Relaxed point defects in Nd2CuIn3 (P3m1)

Each is one defect in a periodic cell, named by the atoms that it adds and removes. Nearby atoms may have rearranged, and its site needn't be the most stable one. Unless it was free, the lattice is the bulk crystal's, which may come from another functional.

One Nd vacancy (Cu8In24Nd15), relaxed in r2SCAN:
47
Lattice="4.7648 8.2529 0 4.7648 -8.2529 0 0 0 -15.5038" pbc="T T T"
Nd 0 0 -15.39
Nd 4.765 0.057 -15.449
Nd 2.432 4.098 -15.449
Nd 7.098 4.098 -15.449
Cu 4.765 -5.449 -14.134
Cu 2.428 -1.402 -14.134
Cu 7.102 -1.402 -14.134
Cu 4.765 2.751 -13.9
In 4.765 -2.751 -13.619
In 2.272 1.312 -13.469
In 7.258 1.312 -13.469
In 4.765 5.629 -13.469
Nd 4.765 0.01 -11.886
Nd 2.391 4.122 -11.886
Nd 7.139 4.122 -11.886
In 2.254 1.301 -10.352
In 7.276 1.301 -10.352
In 4.765 5.65 -10.352
In 4.765 -2.751 -10.221
In 4.765 2.751 -9.561
In 4.765 -5.483 -9.366
In 2.399 -1.385 -9.366
In 7.131 -1.385 -9.366
Nd 0 0 -7.785
Nd 4.765 0.055 -7.78
Nd 2.43 4.099 -7.78
Nd 7.099 4.099 -7.78
Cu 4.765 -5.499 -6.377
Cu 2.385 -1.377 -6.377
Cu 7.144 -1.377 -6.377
Cu 4.765 2.751 -6.298
In 4.765 -2.751 -5.93
In 2.375 1.371 -5.856
In 7.155 1.371 -5.856
In 4.765 5.511 -5.856
Nd 2.403 -4.114 -4.177
Nd 7.126 -4.114 -4.177
Nd 0 0 -4.167
Nd 4.765 -0.024 -4.177
In 4.765 -2.751 -2.465
In 2.378 1.373 -2.504
In 7.152 1.373 -2.504
In 4.765 5.507 -2.504
In 4.765 2.751 -1.701
In 4.765 -5.503 -1.611
In 2.381 -1.375 -1.611
In 7.149 -1.375 -1.611

One Cu vacancy (Cu7In24Nd16), relaxed in r2SCAN:
47
Lattice="4.7648 8.2529 0 4.7648 -8.2529 0 0 0 -15.5038" pbc="T T T"
Nd 4.765 -8.154 -15.496
Nd 2.468 -4.176 -15.496
Nd 7.061 -4.176 -15.496
Nd 4.765 0 -15.493
Cu 2.377 -1.379 -14.099
Cu 7.153 -1.379 -14.099
Cu 4.765 2.757 -14.099
In 4.765 5.502 -13.7
In 4.765 -2.699 -13.579
In 2.427 1.35 -13.579
In 7.103 1.35 -13.579
Nd 4.765 0 -11.852
Nd 2.423 4.15 -11.926
Nd 7.107 4.15 -11.926
Nd 4.765 8.206 -11.926
In 4.765 -2.769 -10.259
In 2.367 1.384 -10.259
In 7.163 1.384 -10.259
In 4.765 5.502 -10.229
In 4.765 -5.502 -9.409
In 2.389 -1.372 -9.4
In 7.141 -1.372 -9.4
In 4.765 2.744 -9.4
Nd 4.765 -8.248 -7.746
Nd 2.386 -4.129 -7.746
Nd 7.143 -4.129 -7.746
Nd 4.765 0 -7.734
Cu 4.765 -5.502 -6.355
Cu 2.382 -1.376 -6.361
Cu 7.148 -1.376 -6.361
Cu 4.765 2.751 -6.361
In 4.765 -2.749 -5.861
In 2.384 1.375 -5.861
In 7.146 1.375 -5.861
In 4.765 5.502 -5.874
Nd 4.765 0 -4.176
Nd 2.39 4.131 -4.175
Nd 7.139 4.131 -4.175
Nd 4.765 8.244 -4.175
In 4.765 -2.738 -2.514
In 2.394 1.369 -2.514
In 7.136 1.369 -2.514
In 4.765 5.502 -2.484
In 4.765 -5.502 -1.794
In 2.369 -1.383 -1.622
In 7.161 -1.383 -1.622
In 4.765 2.767 -1.622

One In vacancy (Cu8In23Nd16), relaxed in r2SCAN:
47
Lattice="4.7648 8.2529 0 4.7648 -8.2529 0 0 0 -15.5038" pbc="T T T"
Nd 4.765 -8.238 -15.488
Nd 2.395 -4.134 -15.488
Nd 7.134 -4.134 -15.488
Nd 4.765 0 -15.453
Cu 4.765 -5.502 -14.076
Cu 2.384 -1.374 -14.071
Cu 7.145 -1.374 -14.071
Cu 4.765 2.749 -14.071
In 4.765 -2.747 -13.562
In 2.386 1.373 -13.562
In 7.143 1.373 -13.562
In 4.765 5.502 -13.6
Nd 2.387 4.129 -11.909
Nd 7.143 4.129 -11.909
Nd 4.765 8.248 -11.909
Nd 4.765 0 -11.831
In 4.765 5.502 -10.204
In 4.765 -2.943 -10.121
In 2.216 1.471 -10.121
In 7.313 1.471 -10.121
In 2.417 -1.355 -9.457
In 7.112 -1.355 -9.457
In 4.765 2.71 -9.457
Nd 4.765 -8.162 -7.84
Nd 2.461 -4.172 -7.84
Nd 7.069 -4.172 -7.84
Nd 4.765 0 -7.78
Cu 2.36 -1.389 -6.455
Cu 7.17 -1.389 -6.455
Cu 4.765 2.777 -6.455
In 4.765 5.502 -6.033
Cu 4.765 -5.502 -5.932
In 4.765 -2.732 -5.891
In 2.399 1.366 -5.891
In 7.131 1.366 -5.891
Nd 4.765 0 -4.181
Nd 2.431 4.155 -4.227
Nd 7.098 4.155 -4.227
Nd 4.765 8.196 -4.227
In 4.765 -2.761 -2.542
In 2.374 1.38 -2.542
In 7.155 1.38 -2.542
In 4.765 5.502 -2.488
In 4.765 -5.502 -1.694
In 2.392 -1.37 -1.659
In 7.138 -1.37 -1.659
In 4.765 2.74 -1.659
